Relaxed structures: I-42d CdSnAs2(110) on Fm-3m Rb2SnCl6(100)

3 cells of CdSnAs2(110) on 3 of Rb2SnCl6(100), with [1-11] along [011]; the film is strained by +1.1% and −4.3% in the plane and +1.4% along its normal. The learned potential PET-MAD placed the film on the substrate, for up to three pairs of terminations. DFT then relaxed up to 6 Å on each side of the interface, with the rest of the substrate held and the rest of the film rigid, and the same atoms of each slab alone.

The interface (66 As, 33 Cd, 72 Cl, 24 Rb and 45 Sn atoms), relaxed in r2SCAN+rVV10:
240
Lattice="7.087 0 0 0 21.2611 0 0 0 60.48" pbc="T T F"
Cl 3.537 3.537 7.659
Cl 3.537 10.624 7.659
Cl 3.537 17.711 7.659
Rb 3.535 0.002 8.074
Rb 3.535 7.089 8.074
Rb 3.535 14.176 8.074
Sn 3.545 3.539 10.124
Cl 5.266 5.269 10.148
Sn 3.545 10.626 10.124
Cl 5.266 12.356 10.148
Sn 3.545 17.713 10.124
Cl 5.266 19.443 10.148
Cl 1.82 1.81 10.16
Cl 5.266 1.808 10.153
Cl 1.823 5.269 10.157
Cl 1.82 8.897 10.16
Cl 5.266 8.895 10.153
Cl 1.823 12.356 10.157
Cl 1.82 15.984 10.16
Cl 5.266 15.982 10.153
Cl 1.823 19.444 10.157
Rb 0.003 3.543 12.645
Cl 3.549 3.543 12.574
Rb 0.003 10.63 12.645
Cl 3.549 10.63 12.574
Rb 0.003 17.717 12.645
Cl 3.549 17.717 12.574
Cl 7.085 -0.001 12.741
Rb 3.546 7.085 12.717
Cl 7.085 7.086 12.741
Rb 3.546 14.172 12.717
Cl 7.085 14.173 12.741
Rb 3.546 21.259 12.717
Sn 0 0 15.188
Cl 1.728 1.728 15.188
Cl 5.359 1.728 15.188
Cl 1.728 5.359 15.188
Cl 5.359 5.359 15.188
Sn 0 7.087 15.188
Cl 1.728 8.815 15.188
Cl 5.359 8.815 15.188
Cl 1.728 12.446 15.188
Cl 5.359 12.446 15.188
Sn 0 14.174 15.188
Cl 1.728 15.902 15.188
Cl 5.359 15.902 15.188
Cl 1.728 19.534 15.188
Cl 5.359 19.534 15.188
Cl 0 0 17.631
Cl 0 7.087 17.631
Cl 0 14.174 17.631
Rb 3.543 0 17.694
Rb 0 3.543 17.694
Rb 3.543 7.087 17.694
Rb 0 10.631 17.694
Rb 3.543 14.174 17.694
Rb 0 17.718 17.694
Cl 3.543 3.543 17.756
Cl 3.543 10.631 17.756
Cl 3.543 17.718 17.756
Cl 1.816 1.816 20.199
Cl 5.271 1.816 20.199
Sn 3.543 3.543 20.199
Cl 1.816 5.271 20.199
Cl 5.271 5.271 20.199
Cl 1.816 8.903 20.199
Cl 5.271 8.903 20.199
Sn 3.543 10.631 20.199
Cl 1.816 12.358 20.199
Cl 5.271 12.358 20.199
Cl 1.816 15.99 20.199
Cl 5.271 15.99 20.199
Sn 3.543 17.718 20.199
Cl 1.816 19.445 20.199
Cl 5.271 19.445 20.199
Cl 3.542 3.545 22.64
Rb 7.085 3.545 22.647
Cl 3.558 17.706 22.641
Rb 3.517 7.101 22.743
Cl 3.541 10.642 22.657
Rb 7.081 10.639 22.724
Rb 0.009 17.703 22.671
Cl 0.006 21.234 22.729
Rb 3.563 21.248 22.715
Cl 7.06 7.148 22.817
Rb 3.558 14.171 22.792
Cl 7.069 14.13 22.876
Cl 1.756 1.701 25.13
Cl 1.77 19.516 25.139
Cl 5.383 1.692 25.162
Cl 5.333 5.329 25.157
Cl 1.719 5.387 25.174
Cl 1.784 15.925 25.186
Cl 5.401 19.499 25.192
Sn 0.029 21.229 25.167
Sn 7.036 7.071 25.267
Cl 1.654 8.816 25.324
Cl 5.289 8.782 25.269
Sn 0.033 14.237 25.325
Cl 5.423 15.977 25.294
Cl 1.697 12.456 25.368
Cl 5.345 12.561 25.424
Rb 0.056 3.522 27.147
Rb 6.938 10.567 27.377
Rb 0.153 17.789 27.386
Cl 0.066 21.218 27.638
Cl 6.976 6.94 27.752
Cl 0.166 14.405 27.831
As 4.051 16.238 29.969
As 1.736 9.175 30.07
As 6.323 2.067 30.167
As 4.018 5.451 30.362
As 1.681 19.606 30.382
As 6.413 12.485 30.456
Cd 6.252 15.104 30.801
Cd 1.45 0.932 30.923
Cd 3.902 8.027 30.933
Sn 3.979 18.558 30.945
Sn 1.649 11.501 31.035
Sn 6.285 4.425 31.051
Cd 3.22 15.503 32.427
Cd 0.839 8.405 32.469
Cd 5.508 1.261 32.567
As 3.012 2.071 32.71
Sn 3.002 4.699 32.66
As 0.628 5.743 32.731
As 5.417 9.153 32.749
Sn 5.396 11.77 32.738
As 3.028 12.833 32.742
As 0.685 16.223 32.671
Sn 0.673 18.849 32.676
As 5.362 19.847 32.698
As 4.168 5.596 34.84
As 4.211 16.184 34.845
As 1.823 19.782 34.847
Sn 1.917 1.14 34.879
As 6.574 2.028 34.88
Cd 6.608 4.669 34.912
Sn 4.282 8.21 34.889
As 1.854 9.104 34.86
Cd 1.903 11.742 34.908
As 6.568 12.709 34.879
Sn 6.656 15.325 34.858
Cd 4.256 18.821 34.906
As 3.05 2.069 37.032
As 5.413 9.156 37.032
As 0.688 16.243 37.032
Sn 5.456 1.147 37.069
Cd 3.114 4.705 37.082
As 0.667 5.606 37.082
Sn 0.731 8.234 37.069
Cd 5.476 11.792 37.082
As 3.029 12.693 37.082
Sn 3.093 15.321 37.069
Cd 0.751 18.879 37.082
As 5.392 19.78 37.082
Cd 1.934 1.163 39.243
As 6.573 2.062 39.243
Cd 4.296 8.25 39.243
As 1.848 9.149 39.243
Cd 6.658 15.337 39.243
As 4.211 16.236 39.243
Sn 6.638 4.69 39.254
As 4.232 5.614 39.292
Sn 1.913 11.777 39.254
As 6.594 12.701 39.292
Sn 4.276 18.864 39.254
As 1.87 19.788 39.292
As 0.688 5.612 41.421
As 3.05 12.699 41.421
As 5.413 19.786 41.421
Cd 5.476 1.161 41.472
As 3.029 2.062 41.471
Sn 3.093 4.69 41.459
Cd 0.751 8.248 41.472
As 5.392 9.149 41.471
Sn 5.456 11.777 41.459
Cd 3.114 15.335 41.472
As 0.667 16.236 41.471
Sn 0.731 18.864 41.459
Sn 1.913 1.146 43.644
Cd 6.658 4.707 43.633
As 4.211 5.606 43.633
Sn 4.276 8.233 43.644
Cd 1.934 11.794 43.633
As 6.573 12.693 43.633
Sn 6.638 15.32 43.644
Cd 4.296 18.881 43.633
As 1.848 19.78 43.633
As 6.594 2.07 43.681
As 1.87 9.157 43.681
As 4.232 16.244 43.681
Sn 5.456 1.147 45.848
As 3.05 2.069 45.811
Sn 0.731 8.234 45.848
As 5.413 9.156 45.811
Sn 3.093 15.321 45.848
As 0.688 16.243 45.811
Cd 3.114 4.705 45.861
As 0.667 5.606 45.861
Cd 5.476 11.792 45.861
As 3.029 12.693 45.861
Cd 0.751 18.879 45.861
As 5.392 19.78 45.861
Cd 1.928 1.127 47.985
Sn 6.623 4.689 48.016
Cd 4.29 8.214 47.985
Sn 1.899 11.776 48.016
Cd 6.653 15.301 47.985
Sn 4.261 18.863 48.016
As 6.569 2.059 48.051
As 4.198 5.58 48.07
As 1.844 9.146 48.051
As 6.561 12.667 48.07
As 4.207 16.233 48.051
As 1.836 19.754 48.07
As 3.092 2.021 50.196
As 0.677 5.619 50.165
As 5.455 9.108 50.196
As 3.039 12.706 50.165
As 0.73 16.195 50.196
As 5.401 19.794 50.165
Sn 3.076 4.655 50.272
Sn 5.439 11.742 50.272
Sn 0.714 18.829 50.272
Cd 5.569 1.183 50.394
Cd 0.845 8.27 50.394
Cd 3.207 15.357 50.394
Sn 1.504 0.956 51.943
Cd 6.363 4.337 51.944
Sn 3.866 8.043 51.943
Cd 1.638 11.424 51.944
Sn 6.228 15.13 51.943
Cd 4 18.511 51.944
As 4.041 5.509 52.548
As 6.403 12.596 52.548
As 1.678 19.683 52.548
As 6.447 1.895 52.823
As 1.722 8.982 52.823
As 4.084 16.069 52.823

The strained slab of I-42d CdSnAs2(110) alone (66 As, 33 Cd and 33 Sn atoms), relaxed in r2SCAN+rVV10:
132
Lattice="7.087 0 0 0 21.2611 0 0 0 35.84" pbc="T T F"
As 6.399 2.001 6.525
As 1.675 9.088 6.525
As 4.037 16.175 6.525
As 4.039 5.439 6.854
As 6.401 12.526 6.854
As 1.676 19.613 6.854
Cd 1.505 0.942 7.446
Sn 6.317 4.349 7.424
Cd 3.867 8.03 7.446
Sn 1.593 11.436 7.424
Cd 6.23 15.116 7.446
Sn 3.955 18.523 7.423
Cd 5.559 1.252 8.954
Cd 0.835 8.339 8.954
Cd 3.197 15.426 8.954
Sn 3.025 4.697 9.148
Sn 5.387 11.784 9.149
Sn 0.662 18.871 9.148
As 3.068 2.074 9.207
As 0.618 5.668 9.159
As 5.431 9.161 9.207
As 2.981 12.755 9.159
As 0.706 16.248 9.207
As 5.343 19.842 9.158
As 6.568 2.01 11.327
As 4.182 5.614 11.319
As 1.843 9.097 11.327
As 6.544 12.701 11.32
As 4.205 16.184 11.327
As 1.819 19.788 11.319
Sn 1.919 1.143 11.351
Cd 6.612 4.65 11.375
Sn 4.282 8.23 11.351
Cd 1.887 11.737 11.375
Sn 6.644 15.317 11.351
Cd 4.249 18.825 11.375
Sn 5.449 1.15 13.538
As 3.043 2.072 13.5
Sn 0.724 8.237 13.538
As 5.406 9.159 13.5
Sn 3.086 15.324 13.538
As 0.681 16.246 13.5
Cd 3.107 4.708 13.55
As 0.66 5.609 13.55
Cd 5.469 11.795 13.55
As 3.022 12.696 13.55
Cd 0.745 18.882 13.55
As 5.385 19.783 13.55
Cd 1.927 1.166 15.712
As 6.566 2.065 15.711
Sn 6.631 4.693 15.723
Cd 4.289 8.253 15.712
As 1.841 9.152 15.711
Sn 1.907 11.78 15.723
Cd 6.652 15.34 15.712
As 4.204 16.239 15.711
Sn 4.269 18.867 15.723
As 4.225 5.617 15.76
As 6.587 12.704 15.76
As 1.863 19.791 15.76
Cd 5.469 1.164 17.94
As 3.022 2.065 17.94
Sn 3.086 4.693 17.927
As 0.681 5.615 17.89
Cd 0.745 8.251 17.94
As 5.385 9.152 17.94
Sn 5.449 11.78 17.927
As 3.043 12.702 17.89
Cd 3.107 15.338 17.94
As 0.66 16.239 17.94
Sn 0.724 18.867 17.927
As 5.406 19.789 17.89
Sn 1.907 1.149 20.112
As 6.587 2.073 20.15
Cd 6.652 4.71 20.102
As 4.204 5.609 20.101
Sn 4.269 8.237 20.112
As 1.863 9.16 20.15
Cd 1.927 11.797 20.102
As 6.566 12.696 20.101
Sn 6.631 15.324 20.112
As 4.225 16.247 20.15
Cd 4.289 18.884 20.102
As 1.841 19.783 20.101
Sn 5.449 1.15 22.317
As 3.043 2.072 22.279
Cd 3.107 4.708 22.33
As 0.66 5.609 22.329
Sn 0.724 8.237 22.317
As 5.406 9.159 22.279
Cd 5.469 11.795 22.33
As 3.022 12.696 22.329
Sn 3.086 15.324 22.317
As 0.681 16.246 22.279
Cd 0.745 18.882 22.33
As 5.385 19.783 22.329
Cd 1.921 1.13 24.453
As 6.562 2.062 24.52
Sn 6.617 4.692 24.485
As 4.191 5.583 24.538
Cd 4.283 8.217 24.453
As 1.837 9.149 24.52
Sn 1.892 11.779 24.485
As 6.554 12.67 24.538
Cd 6.646 15.304 24.453
As 4.2 16.236 24.52
Sn 4.254 18.866 24.485
As 1.829 19.757 24.538
As 0.67 5.623 26.633
As 3.032 12.71 26.633
As 5.394 19.797 26.633
As 3.086 2.024 26.664
Sn 3.069 4.658 26.74
As 5.448 9.111 26.664
Sn 5.432 11.745 26.74
As 0.723 16.198 26.664
Sn 0.707 18.832 26.74
Cd 5.562 1.186 26.862
Cd 0.838 8.273 26.862
Cd 3.2 15.361 26.862
Sn 1.497 0.959 28.411
Cd 6.356 4.34 28.413
Sn 3.859 8.046 28.411
Cd 1.631 11.427 28.413
Sn 6.222 15.133 28.411
Cd 3.993 18.514 28.413
As 4.034 5.512 29.017
As 6.396 12.599 29.017
As 1.671 19.686 29.017
As 6.44 1.898 29.291
As 1.715 8.985 29.291
As 4.077 16.072 29.291
